Relaxed structures from a DFT study of an O vacancy near the interface of amorphous HfO2 on amorphous InGa3Zn2O8

They can include metastable forms and reference structures, such as a clean host or a free molecule. Learned potentials proposed many of the starting structures, and made any amorphous part.

A periodic cell (Ga30Hf40In10O159Zn20, charge +2), relaxed in r2SCAN:
259
Lattice="11 0 0 0 11 0 0 0 25.96" pbc="T T T"
Ga 0.846 4.843 0.257
O 0.633 1.347 0.372
O 4.339 5.835 0.526
Ga 1.8 9.363 0.541
O 4.316 0.046 0.619
O 0.596 7.987 0.822
O 3.469 8.511 0.849
Zn 4.781 1.966 0.974
O 10.241 5.8 1.022
In 9.712 2.432 1.087
O 7.645 9.987 1.326
Zn 7.238 0.854 1.721
O 1.821 5.482 1.725
O 7.097 5.79 1.773
Zn 7.034 7.949 1.788
In 9.739 9.862 1.843
O 1 10.36 1.923
Ga 4.496 9.792 2.045
Ga 1.401 1.298 2.128
O 3.157 2.038 2.157
O 6.272 2.527 2.173
O 9.008 7.787 2.215
Ga 0.546 6.773 2.331
O 0.579 3.038 2.379
In 3.507 6.75 2.355
O 9.315 0.891 2.507
Ga 8.886 5.598 2.513
O 8.902 3.716 2.564
Zn 2.634 3.829 2.718
Zn 5.963 4.404 2.665
O 5.212 8.07 2.832
O 5.747 0.022 2.998
O 1.776 7.858 3.146
O 4.226 4.922 3.359
O 3.33 10.189 3.421
O 10.586 5.824 3.601
Zn 4.074 1.014 3.671
Zn 7.785 2.68 3.74
Ga 1.532 9.656 3.71
Ga 0.152 4.074 3.887
O 10.278 9.622 3.963
O 1.181 0.754 4.056
O 8.163 6.077 4.245
In 10.114 0.762 4.537
In 9.059 7.943 4.462
Ga 6.734 10.627 4.469
O 1.89 4.253 4.574
Ga 5.416 7.868 4.694
O 7.096 8.864 4.653
O 6.517 3.68 4.819
O 8.022 0.978 4.943
O 3.479 6.906 4.886
O 10.189 2.97 5.02
O 3.716 1.965 5.241
Ga 3.442 5.068 5.165
Ga 7.221 5.207 5.518
O 1.621 9.324 5.574
O 5.907 6.445 5.712
O 5.896 0.214 5.994
In 1.944 1.232 6.008
Zn 5.102 2.923 6.102
Ga 2.758 8.033 6.126
O 4.578 8.689 6.341
O 9.737 7.887 6.435
O 10.835 0.312 6.552
Zn 0.023 9.295 6.682
Ga 7.466 1.054 6.803
Ga 10.454 3.382 6.798
O 4.105 4.523 6.817
Ga 4.754 10.363 7.128
O 7.951 5.154 7.219
O 1.079 2.649 7.283
O 10.536 5.13 7.297
O 3.047 0.007 7.398
Zn 5.662 7.228 7.411
O 6.346 2.354 7.5
O 9.115 2.285 7.576
Ga 9.124 6.599 7.599
O 2.03 7.448 7.711
O 8.349 10.716 7.787
Ga 9.961 0.601 8.223
O 7.415 7.615 8.237
Zn 0.929 5.884 8.27
O 5.81 10.408 8.617
In 7.717 3.595 8.656
O 0.388 9.834 8.659
Ga 4.224 4.655 8.755
O 4.555 6.641 8.883
Ga 7.464 9.391 8.867
Ga 2.207 10.331 8.903
Zn 1.772 2.653 9.002
Zn 5.465 1.545 9.142
O 3.784 2.856 9.122
O 10.199 6.899 9.197
Ga 2.859 7.386 9.442
O 6.032 4.605 9.583
O 2.372 5.461 9.581
O 3.478 9.174 9.581
O 1.95 0.777 9.964
O 7.186 2.02 10.043
Ga 10.723 8.688 10.007
O 9.918 1.002 10.056
O 8.953 9.318 10.147
In 6.329 6.63 10.195
O 8.867 4.155 10.434
O 6.437 8.817 10.492
O 1.341 7.842 10.59
O 1.13 3.141 10.743
Ga 9.556 5.872 10.662
Ga 4.887 9.888 10.682
O 4.857 0.711 10.768
Ga 8.299 0.903 11.001
Zn 0.504 0.447 11.155
In 3.327 1.996 11.184
O 8.151 6.845 11.209
Ga 1.849 4.805 11.383
Zn 7.191 3.45 11.505
O 3.549 4.026 11.661
O 10.98 5.326 11.671
Ga 7.964 8.776 11.709
O 5.092 6.688 11.888
O 0.101 9.613 11.862
In 10.251 3.131 11.972
O 7.702 10.657 12.219
O 4.562 9.39 12.413
O 8.319 2.089 12.486
Ga 4.735 5.056 12.515
Ga 1.142 8.051 12.484
O 10.96 1.294 12.832
O 2.12 6.334 12.802
O 2.793 0.943 12.904
O 6.236 4.104 12.962
Zn 5.707 8.056 13.217
O 1.307 3.743 13.311
O 10.595 7.423 13.407
O 7.612 8.238 13.424
Zn 10.355 10.387 13.465
Zn 3.447 10.239 13.607
O 9.723 4.177 13.795
Hf 0.245 5.53 13.826
Hf 7.413 0.79 14.067
Hf 1.547 1.964 14.059
O 2.125 8.625 14.054
O 4.298 5.218 14.37
Zn 8.903 7.423 14.581
O 5.724 1.998 14.705
Hf 3.189 6.912 14.681
O 8.906 10.655 14.743
Hf 5.752 3.997 15.016
O 4.943 7.903 15.01
O 0.496 10.757 15.077
O 8.467 2.119 15.329
O 1.652 5.691 15.331
O 6.13 10.59 15.297
O 3.022 2.419 15.485
O 3.297 10.572 15.518
O 7.349 5.045 15.574
O 10.062 5.957 15.593
O 0.388 2.179 15.737
Hf 9.154 4.057 15.774
Hf 9.931 0.822 16.102
Hf 4.612 0.961 16.113
Hf 1.595 9.455 16.125
O 7.901 7.775 16.265
Hf 6.147 8.86 16.448
O 2.698 7.663 16.587
O 10.96 8.129 16.706
O 5.439 3.955 17.018
O 10.976 4.124 17.032
Hf 0.667 6.239 17.011
Hf 1.826 2.961 17.1
O 10.067 10.384 17.545
O 5.961 1.195 17.621
O 8.467 4.291 17.711
Hf 6.908 5.67 17.737
O 5.416 7.181 17.677
Hf 9.129 8.482 17.799
O 3.502 1.879 17.881
O 9.53 1.855 17.881
O 2.219 4.833 17.933
O 4.893 9.73 17.895
O 7.464 9.668 17.946
O 2.18 10.047 17.905
Hf 3.667 8.117 18.424
O 1.042 1.75 18.533
O 8.276 6.818 18.738
Hf 5.306 2.849 18.765
Hf 10.062 3.661 18.87
O 10.81 5.748 18.898
O 1.675 7.487 18.939
Hf 6.441 10.96 19.244
Hf 2.673 0.512 19.303
Hf 10.113 0.457 19.251
O 6.117 4.802 19.386
O 10.197 8.362 19.593
O 6.941 2.082 19.796
Hf 1.804 5.553 19.763
O 4.626 0.951 19.994
O 3.67 6.407 20.008
O 3.262 9.38 20.109
O 8.413 10.803 20.127
O 0.8 10.753 20.158
O 0.811 3.895 20.327
O 8.9 4.53 20.276
O 4.18 3.489 20.362
O 9.847 2.123 20.494
Hf 9.523 6.485 20.479
Hf 1.042 8.765 20.504
O 6.172 9.771 20.965
O 2.334 1.633 21.108
Hf 4.999 5.284 21.12
Hf 7.735 3.181 21.291
O 0.648 6.633 21.306
O 8.1 7.681 21.316
Hf 0.545 2.338 21.586
Hf 8.155 9.617 21.815
Hf 4.19 2.033 21.944
Hf 4.401 9.053 21.873
O 6.812 4.89 21.981
O 5.372 7.175 21.997
O 10.331 9.438 21.981
O 2.247 8.484 22.202
O 4.207 0.001 22.476
O 6.199 2.244 22.485
O 9.27 5.789 22.494
O 4.095 4.196 22.73
O 8.73 2.828 23.004
Hf 7.31 6.69 22.98
O 0.497 3.56 23.145
O 0.418 0.985 23.244
Hf 1.43 6.938 23.217
O 7.289 8.696 23.52
O 8.694 10.78 23.485
Hf 10.653 10.207 23.779
O 3.175 1.795 23.962
Hf 9.62 4.447 23.968
O 4.296 8.992 23.968
O 0.254 8.245 24.107
O 3.082 6.424 24.166
Hf 7.087 2.219 24.405
O 5.808 5.968 24.419
Hf 3.914 10.919 24.53
O 6.065 0.336 24.621
O 0.259 5.844 24.636
Hf 1.273 2.228 24.677
Hf 4.098 4.545 24.735
O 8.478 6.439 24.777
O 1.914 10.318 24.937
O 8.014 3.899 25.142
Hf 7.486 10.006 25.172
O 5.383 3.059 25.332
Hf 4.646 7.49 25.279
O 10.669 3.502 25.538
O 2.314 3.88 25.458
Hf 10.084 7.369 25.572
O 9.584 9.45 25.567
O 8.194 1.246 25.86
Zn 7.053 5.391 25.88
O 6.292 8.388 25.945

A periodic cell (Ga30Hf40In10O159Zn20), relaxed in r2SCAN:
259
Lattice="11 0 0 0 11 0 0 0 25.96" pbc="T T T"
Ga 0.85 4.827 0.25
O 0.644 1.325 0.356
O 4.346 5.826 0.495
Ga 1.811 9.323 0.521
O 4.319 0.053 0.594
O 0.716 7.857 0.726
O 3.505 8.516 0.821
Zn 4.777 1.975 0.973
O 10.259 5.711 1.019
In 9.707 2.436 1.082
O 7.596 10.009 1.311
Zn 7.231 0.875 1.738
O 1.846 5.444 1.721
Zn 7.041 7.94 1.738
O 7.091 5.788 1.759
O 9.068 7.772 1.803
In 9.704 9.893 1.821
O 0.992 10.313 1.889
Ga 4.516 9.796 2.031
Ga 1.395 1.275 2.117
O 3.148 2.026 2.14
O 6.274 2.539 2.128
In 3.538 6.73 2.348
Ga 0.59 6.75 2.316
O 0.564 3.023 2.364
O 9.302 0.903 2.501
Ga 8.894 5.597 2.469
O 8.907 3.724 2.562
Zn 2.638 3.807 2.728
Zn 5.987 4.386 2.713
O 5.232 8.068 2.803
O 5.738 0.032 2.998
O 1.81 7.853 3.106
O 4.226 4.91 3.357
O 3.335 10.186 3.394
O 10.583 5.853 3.586
Zn 4.074 1.012 3.67
Ga 1.551 9.642 3.688
Zn 7.85 2.679 3.78
Ga 0.134 4.075 3.869
O 10.242 9.573 3.902
O 1.18 0.723 4.027
O 8.152 6.151 4.17
In 9.082 7.954 4.546
Ga 6.74 10.639 4.466
In 10.12 0.735 4.551
O 1.87 4.254 4.561
O 7.116 8.87 4.613
Ga 5.428 7.882 4.678
O 6.537 3.721 4.768
O 8.028 0.986 4.948
O 3.482 6.898 4.885
O 10.164 2.982 5.011
O 3.727 1.998 5.218
Ga 3.43 5.06 5.165
Ga 7.255 5.242 5.483
O 1.606 9.29 5.547
O 5.935 6.467 5.701
O 5.907 0.206 6.003
In 1.956 1.254 6.002
Zn 5.126 2.946 6.082
Ga 2.766 8.026 6.13
O 4.584 8.69 6.337
O 9.749 7.916 6.503
O 10.855 0.319 6.563
Zn 0.061 9.308 6.731
Ga 7.475 1.055 6.813
Ga 10.459 3.397 6.793
O 4.115 4.53 6.818
Ga 4.759 10.36 7.136
O 7.954 5.165 7.195
O 1.101 2.695 7.27
O 10.538 5.153 7.288
O 3.047 0.005 7.396
Zn 5.666 7.23 7.408
O 6.349 2.366 7.493
O 9.133 2.296 7.592
Ga 9.131 6.596 7.631
O 2.034 7.466 7.73
O 8.357 10.728 7.819
Ga 9.973 0.62 8.247
Zn 0.946 5.883 8.258
O 7.413 7.612 8.271
In 7.724 3.608 8.646
O 5.806 10.41 8.64
O 0.395 9.847 8.694
Ga 4.231 4.649 8.757
O 4.564 6.637 8.89
Ga 7.471 9.397 8.887
Ga 2.219 10.339 8.912
Zn 1.762 2.645 9.004
Zn 5.466 1.537 9.137
O 3.785 2.851 9.137
O 10.212 6.897 9.228
Ga 2.869 7.392 9.459
O 6.039 4.594 9.627
O 2.374 5.466 9.595
O 3.485 9.181 9.609
O 1.964 0.779 9.99
O 7.189 2.018 10.035
Ga 10.73 8.679 10.021
O 9.914 1.024 10.101
In 6.341 6.636 10.197
O 8.962 9.319 10.179
O 8.869 4.152 10.461
O 6.445 8.822 10.523
O 1.353 7.849 10.62
Ga 9.557 5.873 10.679
Ga 4.896 9.897 10.693
O 4.891 0.723 10.805
O 1.12 3.139 10.755
Ga 8.277 0.897 11.011
Zn 0.503 0.448 11.169
In 3.343 1.998 11.184
O 8.155 6.842 11.249
Ga 1.843 4.803 11.372
Zn 7.152 3.455 11.476
O 3.54 4.03 11.684
O 10.989 5.337 11.691
Ga 7.972 8.767 11.732
O 5.097 6.698 11.901
O 0.114 9.626 11.899
In 10.225 3.119 11.951
O 7.707 10.651 12.249
O 4.561 9.4 12.431
O 8.274 2.089 12.507
Ga 4.733 5.066 12.512
Ga 1.145 8.064 12.503
O 2.126 6.352 12.835
O 2.801 0.961 12.923
O 10.956 1.308 12.863
O 6.231 4.107 12.97
Zn 5.703 8.064 13.224
O 1.328 3.764 13.33
O 10.602 7.43 13.438
O 7.607 8.244 13.456
Zn 10.335 10.395 13.475
Zn 3.441 10.252 13.614
O 9.735 4.166 13.804
Hf 0.249 5.53 13.83
Hf 7.41 0.8 14.065
Hf 1.55 1.99 14.055
O 2.126 8.636 14.086
O 4.296 5.222 14.379
Zn 8.906 7.425 14.59
O 5.721 1.999 14.708
Hf 3.183 6.908 14.688
O 8.89 10.66 14.763
Hf 5.747 3.999 15.009
O 4.935 7.905 15.024
O 0.467 10.731 15.103
O 8.47 2.126 15.34
O 1.65 5.686 15.346
O 6.113 10.592 15.311
O 3.031 2.439 15.496
O 3.284 10.588 15.531
O 7.343 5.05 15.573
O 10.058 5.959 15.604
O 0.406 2.159 15.75
Hf 9.148 4.063 15.77
Hf 9.927 0.821 16.11
Hf 4.608 0.969 16.115
Hf 1.593 9.451 16.124
O 7.889 7.768 16.278
Hf 6.137 8.862 16.452
O 2.687 7.652 16.603
O 10.952 8.129 16.72
O 5.44 3.951 17.018
O 10.972 4.118 17.031
Hf 0.663 6.241 17.018
Hf 1.826 2.961 17.106
O 5.956 1.193 17.624
O 10.049 10.385 17.559
O 8.461 4.292 17.709
Hf 6.903 5.673 17.733
O 5.406 7.177 17.684
Hf 9.122 8.48 17.806
O 3.499 1.878 17.887
O 9.527 1.855 17.89
O 2.212 4.834 17.943
O 4.887 9.723 17.909
O 2.18 10.04 17.91
O 7.455 9.665 17.954
Hf 3.655 8.113 18.431
O 1.039 1.741 18.534
O 8.269 6.814 18.738
Hf 5.306 2.85 18.767
Hf 10.056 3.66 18.87
O 10.803 5.747 18.899
O 1.663 7.487 18.953
Hf 2.668 0.507 19.305
Hf 10.11 0.459 19.26
Hf 6.435 10.959 19.251
O 6.11 4.805 19.382
O 10.186 8.359 19.595
O 6.94 2.083 19.794
Hf 1.794 5.556 19.775
O 4.623 0.948 19.993
O 3.664 6.408 20.005
O 3.247 9.377 20.117
O 8.408 10.806 20.127
O 0.797 10.753 20.16
O 0.801 3.89 20.313
O 8.89 4.528 20.266
O 4.177 3.489 20.357
O 9.837 2.124 20.501
Hf 9.517 6.48 20.482
Hf 1.028 8.765 20.526
O 6.167 9.769 20.967
O 2.33 1.639 21.1
Hf 4.995 5.286 21.122
Hf 7.735 3.18 21.297
O 0.637 6.628 21.315
O 8.091 7.674 21.303
Hf 0.54 2.34 21.591
Hf 8.164 9.61 21.812
Hf 4.185 2.031 21.945
Hf 4.389 9.048 21.87
O 6.809 4.89 21.974
O 5.368 7.177 21.988
O 10.333 9.432 21.968
O 2.219 8.483 22.217
O 6.193 2.244 22.469
O 9.266 5.78 22.476
O 4.195 10.998 22.46
O 4.087 4.201 22.717
O 8.717 2.845 23.013
Hf 7.32 6.689 22.982
O 0.502 3.568 23.129
O 0.417 0.979 23.232
Hf 1.373 6.936 23.253
O 7.319 8.69 23.513
O 8.7 10.781 23.462
Hf 10.656 10.191 23.789
O 3.171 1.786 23.945
O 4.299 8.991 23.95
Hf 9.607 4.476 24
O 0.169 8.225 24.117
O 3.06 6.433 24.158
Hf 7.083 2.22 24.401
O 5.811 5.966 24.395
Hf 3.904 10.915 24.523
O 6.057 0.335 24.581
Hf 1.264 2.22 24.668
Hf 4.088 4.551 24.728
O 0.229 5.828 24.651
O 8.492 6.39 24.758
O 1.908 10.287 24.909
O 8.014 3.882 25.174
Hf 7.487 10.03 25.166
O 5.374 3.063 25.299
Hf 4.645 7.494 25.263
O 2.312 3.869 25.438
O 10.67 3.465 25.511
O 9.594 9.501 25.567
Hf 10.013 7.379 25.694
O 8.187 1.225 25.826
Zn 7.018 5.367 25.879
O 6.3 8.388 25.894

A periodic cell (Ga30Hf40In10O159Zn20), relaxed in r2SCAN:
259
Lattice="11 0 0 0 11 0 0 0 25.96" pbc="T T T"
Ga 0.835 4.825 0.255
O 0.608 1.322 0.355
O 4.333 5.832 0.486
Ga 1.804 9.327 0.524
O 4.277 0.037 0.582
O 0.7 7.866 0.734
O 3.493 8.512 0.825
Zn 4.71 1.97 0.895
O 10.254 5.718 1.025
In 9.671 2.433 1.083
O 7.585 10.047 1.32
O 1.844 5.431 1.729
Zn 7.028 7.939 1.736
Zn 7.216 0.929 1.786
O 7.073 5.794 1.768
O 9.045 7.775 1.798
In 9.685 9.899 1.814
O 0.987 10.315 1.898
O 6.163 2.521 2.018
Ga 4.512 9.795 2.026
Ga 1.358 1.279 2.118
O 3.106 2.019 2.116
In 3.558 6.706 2.349
Ga 0.599 6.753 2.314
O 0.526 3.026 2.37
O 9.307 0.902 2.53
O 8.831 3.731 2.527
Ga 8.88 5.606 2.456
Zn 2.662 3.802 2.72
Zn 6.048 4.291 2.735
O 5.227 8.071 2.807
O 5.736 0.029 3.004
O 1.834 7.843 3.099
O 4.258 4.884 3.364
O 3.342 10.198 3.396
Zn 4.091 1.042 3.624
O 10.585 5.86 3.584
Ga 1.576 9.629 3.678
Ga 0.163 4.096 3.871
O 10.244 9.535 3.888
O 1.177 0.727 4.037
Zn 8.182 2.787 4.062
O 8.158 6.139 4.178
Ga 6.748 10.649 4.464
In 10.137 0.632 4.568
O 1.885 4.229 4.564
In 9.078 7.939 4.554
O 7.12 8.876 4.617
Ga 5.432 7.891 4.677
O 6.604 3.694 4.77
O 3.479 6.876 4.887
O 8.066 0.954 4.999
O 10.1 3.028 4.995
O 3.748 2.005 5.193
Ga 3.455 5.038 5.159
Ga 7.243 5.252 5.493
O 1.601 9.27 5.538
O 5.929 6.474 5.702
O 5.909 0.199 6.006
In 1.981 1.264 5.989
Zn 5.159 2.922 6.067
Ga 2.761 8.007 6.124
O 4.578 8.683 6.332
O 9.742 7.913 6.511
O 10.87 0.305 6.58
Zn 0.077 9.284 6.749
Ga 7.47 1.017 6.843
Ga 10.449 3.397 6.799
O 4.147 4.509 6.809
Ga 4.757 10.351 7.134
O 1.104 2.707 7.241
O 7.948 5.158 7.202
O 10.532 5.154 7.283
O 3.046 0.002 7.389
Zn 5.658 7.231 7.412
O 6.356 2.349 7.5
O 9.142 2.288 7.602
Ga 9.123 6.593 7.639
O 2.025 7.465 7.729
O 8.366 10.707 7.841
Ga 9.98 0.605 8.259
Zn 0.937 5.879 8.263
O 7.407 7.602 8.277
O 5.807 10.401 8.636
In 7.724 3.596 8.652
Ga 4.235 4.636 8.747
O 0.392 9.834 8.704
O 4.556 6.626 8.888
Ga 7.469 9.383 8.902
Ga 2.216 10.333 8.906
Zn 1.751 2.639 8.988
Zn 5.456 1.533 9.142
O 3.775 2.843 9.132
O 10.206 6.887 9.235
Ga 2.863 7.383 9.459
O 6.034 4.583 9.623
O 2.365 5.459 9.591
O 3.481 9.173 9.604
O 1.95 0.776 9.976
O 7.182 2.005 10.039
Ga 10.728 8.668 10.034
O 9.907 1.011 10.109
In 6.33 6.623 10.201
O 8.959 9.3 10.194
O 8.862 4.143 10.465
O 6.437 8.813 10.529
O 1.352 7.838 10.627
O 1.11 3.131 10.742
Ga 9.548 5.864 10.686
Ga 4.888 9.888 10.697
O 4.87 0.714 10.801
Ga 8.27 0.886 11.021
Zn 0.501 0.436 11.17
In 3.322 1.99 11.182
O 8.142 6.828 11.255
Ga 1.832 4.792 11.364
Zn 7.142 3.442 11.478
O 3.526 4.021 11.684
O 10.984 5.327 11.691
Ga 7.964 8.753 11.744
O 5.082 6.691 11.901
O 0.113 9.616 11.907
In 10.216 3.112 11.953
O 7.7 10.638 12.257
O 4.554 9.393 12.434
O 8.258 2.08 12.513
Ga 4.715 5.059 12.516
Ga 1.138 8.05 12.51
O 2.121 6.339 12.842
O 2.771 0.942 12.914
O 10.931 1.296 12.854
O 6.22 4.106 12.962
Zn 5.692 8.052 13.229
O 1.309 3.741 13.325
O 10.591 7.414 13.435
O 7.596 8.228 13.467
Zn 10.326 10.39 13.479
Zn 3.43 10.243 13.613
O 9.722 4.163 13.805
Hf 0.245 5.517 13.832
Hf 7.397 0.789 14.072
Hf 1.521 1.964 14.059
O 2.114 8.627 14.091
O 4.294 5.215 14.385
Zn 8.889 7.393 14.599
O 5.704 1.996 14.706
Hf 3.173 6.898 14.696
O 8.888 10.655 14.768
Hf 5.758 3.997 15.004
O 4.923 7.899 15.027
O 0.479 10.765 15.1
O 8.445 2.119 15.346
O 6.104 10.588 15.311
O 1.643 5.671 15.353
O 2.995 2.411 15.495
O 3.284 10.572 15.53
O 7.354 5.044 15.566
O 10.054 5.952 15.605
O 0.354 2.197 15.739
Hf 9.157 4.046 15.778
Hf 9.914 0.825 16.114
Hf 4.593 0.967 16.115
Hf 1.582 9.455 16.123
O 7.869 7.747 16.292
Hf 6.124 8.859 16.458
O 2.669 7.649 16.605
O 10.938 8.133 16.712
O 5.436 3.957 17.01
O 10.966 4.129 17.049
Hf 0.657 6.246 17.022
Hf 1.809 2.969 17.103
O 5.944 1.195 17.62
O 10.046 10.388 17.558
O 8.456 4.298 17.71
Hf 6.903 5.683 17.724
O 5.392 7.18 17.685
Hf 9.112 8.483 17.808
O 3.489 1.889 17.885
O 9.513 1.861 17.892
O 2.206 4.838 17.949
O 4.878 9.725 17.913
O 7.448 9.671 17.947
O 2.172 10.044 17.906
Hf 3.641 8.115 18.434
O 1.028 1.742 18.52
O 8.259 6.82 18.745
Hf 5.299 2.858 18.76
Hf 10.046 3.667 18.879
O 10.793 5.755 18.904
O 1.648 7.492 18.953
Hf 6.423 10.965 19.25
Hf 2.658 0.514 19.301
Hf 10.095 0.461 19.261
O 6.103 4.814 19.374
O 10.174 8.367 19.595
O 6.931 2.09 19.786
Hf 1.782 5.562 19.778
O 4.612 0.954 19.989
O 3.653 6.42 20
O 3.232 9.382 20.115
O 8.394 10.811 20.127
O 0.786 10.76 20.156
O 4.171 3.494 20.35
O 0.79 3.894 20.313
O 8.88 4.536 20.272
O 9.829 2.128 20.502
Hf 9.504 6.488 20.488
Hf 1.015 8.774 20.528
O 6.155 9.776 20.967
O 2.317 1.647 21.091
Hf 4.987 5.296 21.113
Hf 7.717 3.189 21.296
O 0.623 6.633 21.316
O 8.08 7.685 21.309
Hf 0.528 2.344 21.595
Hf 8.148 9.619 21.82
Hf 4.171 2.039 21.94
Hf 4.377 9.053 21.866
O 6.795 4.898 21.975
O 5.357 7.185 21.983
O 10.319 9.443 21.97
O 2.201 8.49 22.218
O 4.179 0.004 22.452
O 6.179 2.247 22.457
O 9.252 5.791 22.482
O 4.061 4.217 22.701
O 8.7 2.855 23.011
Hf 7.307 6.699 22.988
O 0.484 3.572 23.134
O 0.402 0.984 23.231
Hf 1.353 6.943 23.255
O 7.306 8.699 23.523
O 8.686 10.791 23.468
Hf 10.641 10.197 23.794
O 3.141 1.786 23.937
O 4.284 8.996 23.943
Hf 9.588 4.483 24.005
O 0.146 8.228 24.118
O 3.043 6.449 24.157
Hf 7.066 2.228 24.396
O 5.798 5.982 24.394
Hf 3.878 10.917 24.512
O 6.033 0.347 24.585
Hf 1.239 2.224 24.672
Hf 4.064 4.569 24.711
O 0.216 5.832 24.657
O 8.476 6.393 24.766
O 1.883 10.284 24.906
O 5.343 3.078 25.236
O 7.992 3.89 25.173
Hf 7.472 10.056 25.182
Hf 4.634 7.509 25.265
O 2.296 3.87 25.436
O 10.649 3.471 25.518
O 9.579 9.506 25.572
Hf 9.996 7.383 25.697
O 8.179 1.233 25.819
Zn 6.986 5.362 25.891
O 6.279 8.414 25.907
